Relaxed crystal structures

GeSb6Te2 (P-3m1), relaxed in r2SCAN+D4:
{"group": "P-3m1", "cell": {"a": 4.221, "c": 17.065}, "sites": [["Ge", "1a", 0, 0, 0], ["Sb", "2d", "1/3", "2/3", 0.2249], ["Sb", "2d", "1/3", "2/3", 0.5473], ["Sb", "2c", 0, 0, 0.3199], ["Te", "2d", "1/3", "2/3", 0.9039]]}

Sb2Te (P-3m1), relaxed in r2SCAN+D4:
{"group": "P-3m1", "cell": {"a": 4.32, "c": 17.357}, "sites": [["Te", "1a", 0, 0, 0], ["Sb", "2d", "1/3", "2/3", 0.2351], ["Sb", "2d", "1/3", "2/3", 0.544], ["Sb", "2c", 0, 0, 0.3239], ["Te", "2d", "1/3", "2/3", 0.8951]]}

GeI2 (P-3m1), relaxed in r2SCAN+D4:
{"group": "P-3m1", "cell": {"a": 4.239, "c": 21.011}, "sites": [["Ge", "1a", 0, 0, 0], ["Ge", "2d", "1/3", "2/3", 0.6672], ["I", "2d", "1/3", "2/3", 0.0831], ["I", "2c", 0, 0, 0.2498], ["I", "2d", "1/3", "2/3", 0.4159]]}

GeI2 (P-3m1), relaxed in r2SCAN+rVV10:
{"group": "P-3m1", "cell": {"a": 4.221, "c": 20.762}, "sites": [["Ge", "1a", 0, 0, 0], ["Ge", "2d", "1/3", "2/3", 0.6672], ["I", "2d", "1/3", "2/3", 0.0843], ["I", "2c", 0, 0, 0.2485], ["I", "2d", "1/3", "2/3", 0.4171]]}

Cd2GeI6 (P-3m1), relaxed in r2SCAN+D4:
{"group": "P-3m1", "cell": {"a": 4.257, "c": 20.989}, "sites": [["Ge", "1a", 0, 0, 0], ["Cd", "2d", "1/3", "2/3", 0.6668], ["I", "2d", "1/3", "2/3", 0.0828], ["I", "2c", 0, 0, 0.2512], ["I", "2d", "1/3", "2/3", 0.4152]]}

CdI2 (P42/nmc), relaxed in r2SCAN+D4:
{"group": "P4_2/nmc", "origin": 1, "cell": {"a": 4.408, "c": 12.866}, "sites": [["Cd", "2a", 0, 0, 0], ["I", "4d", 0, 0.5, 0.1355]]}

La5Ge2As2 (P-3m1), relaxed in r2SCAN+D4:
{"group": "P-3m1", "cell": {"a": 4.393, "c": 17.906}, "sites": [["La", "1a", 0, 0, 0], ["La", "2d", "1/3", "2/3", 0.1968], ["La", "2d", "1/3", "2/3", 0.6111], ["Ge", "2c", 0, 0, 0.3049], ["As", "2d", "1/3", "2/3", 0.9003]]}

La5Ge2Se2 (P-3m1), relaxed in r2SCAN+D4:
{"group": "P-3m1", "cell": {"a": 4.372, "c": 17.369}, "sites": [["La", "1a", 0, 0, 0], ["La", "2d", "1/3", "2/3", 0.2069], ["La", "2d", "1/3", "2/3", 0.5998], ["Ge", "2c", 0, 0, 0.3065], ["Se", "2d", "1/3", "2/3", 0.9008]]}

Hg2GeI6 (P-3m1), relaxed in r2SCAN+D4:
{"group": "P-3m1", "cell": {"a": 4.283, "c": 20.914}, "sites": [["Ge", "1a", 0, 0, 0], ["Hg", "2d", "1/3", "2/3", 0.6669], ["I", "2d", "1/3", "2/3", 0.0826], ["I", "2c", 0, 0, 0.2494], ["I", "2d", "1/3", "2/3", 0.4166]]}

GeCl2 (P-3m1), relaxed in r2SCAN+rVV10:
{"group": "P-3m1", "cell": {"a": 3.869, "c": 17.6}, "sites": [["Ge", "1a", 0, 0, 0], ["Ge", "2d", "1/3", "2/3", 0.6668], ["Cl", "2d", "1/3", "2/3", 0.0839], ["Cl", "2c", 0, 0, 0.2492], ["Cl", "2d", "1/3", "2/3", 0.417]]}

GeBr2 (P-3m1), relaxed in r2SCAN+D4:
{"group": "P-3m1", "cell": {"a": 4.004, "c": 19.245}, "sites": [["Ge", "1a", 0, 0, 0], ["Ge", "2d", "1/3", "2/3", 0.6671], ["Br", "2d", "1/3", "2/3", 0.0836], ["Br", "2c", 0, 0, 0.2493], ["Br", "2d", "1/3", "2/3", 0.4165]]}

Ge3I4Br2 (P-3m1), relaxed in r2SCAN+D4:
{"group": "P-3m1", "cell": {"a": 4.171, "c": 20.367}, "sites": [["Ge", "1a", 0, 0, 0], ["Ge", "2d", "1/3", "2/3", 0.6753], ["I", "2d", "1/3", "2/3", 0.0872], ["Br", "2c", 0, 0, 0.2506], ["I", "2d", "1/3", "2/3", 0.4125]]}

Cd2GeI4Cl2 (P-3m1), relaxed in r2SCAN+rVV10:
{"group": "P-3m1", "cell": {"a": 4.12, "c": 19.521}, "sites": [["Ge", "1a", 0, 0, 0], ["Cd", "2d", "1/3", "2/3", 0.6799], ["I", "2d", "1/3", "2/3", 0.0919], ["Cl", "2c", 0, 0, 0.2532], ["I", "2d", "1/3", "2/3", 0.4105]]}

ZnGe2I6 (P-3m1), relaxed in r2SCAN+rVV10:
{"group": "P-3m1", "cell": {"a": 4.15, "c": 20.669}, "sites": [["Zn", "1a", 0, 0, 0], ["Ge", "2d", "1/3", "2/3", 0.6697], ["I", "2d", "1/3", "2/3", 0.0766], ["I", "2c", 0, 0, 0.2441], ["I", "2d", "1/3", "2/3", 0.4165]]}

CdGe2I2Br4 (P-3m1), relaxed in r2SCAN+D4:
{"group": "P-3m1", "cell": {"a": 4.086, "c": 19.711}, "sites": [["Cd", "1a", 0, 0, 0], ["Ge", "2d", "1/3", "2/3", 0.6832], ["Br", "2d", "1/3", "2/3", 0.0771], ["Br", "2c", 0, 0, 0.238], ["I", "2d", "1/3", "2/3", 0.4093]]}

Ge3I4Br2 (P21/c), relaxed in r2SCAN+D4:
{"group": "P2_1/c", "cell": {"a": 14.043, "b": 8.469, "c": 21.805, "beta": 100.7}, "sites": [["Ge", "4e", -0.0087, 0.1433, 0.0885], ["Ge", "4e", -0.0099, 0.141, 0.4219], ["Ge", "4e", -0.0077, 0.1436, 0.7563], ["Ge", "4e", 0.4964, 0.1249, 0.2499], ["Ge", "4e", 0.5073, 0.128, 0.5828], ["Ge", "4e", 0.5028, 0.1364, 0.9136], ["Br", "4e", 0.1165, 0.6478, 0.2092], ["Br", "4e", 0.1187, 0.6515, 0.5446], ["Br", "4e", 0.1169, 0.6494, 0.8772], ["I", "4e", 0.1271, 0.1242, 0.2072], ["I", "4e", 0.1287, 0.1235, 0.5421], ["I", "4e", 0.1284, 0.1249, 0.874], ["I", "4e", 0.3735, 0.1179, 0.1245], ["I", "4e", 0.3714, 0.1193, 0.4564], ["I", "4e", 0.3708, 0.1221, 0.7869], ["Br", "4e", 0.3906, 0.6362, 0.1254], ["I", "4e", 0.373, 0.634, 0.4587], ["I", "4e", 0.3715, 0.6282, 0.7904]]}

Ge3I4Br2 (C2/m), relaxed in r2SCAN+D4:
{"group": "C2/m", "cell": {"a": 7.204, "b": 12.482, "c": 6.909, "beta": 88.78}, "sites": [["Ge", "2a", 0, 0, 0], ["Ge", "4g", 0, 0.3355, 0], ["Br", "4i", 0.3249, 0, 0.2232], ["I", "8j", 0.8301, 0.1679, 0.2575]]}
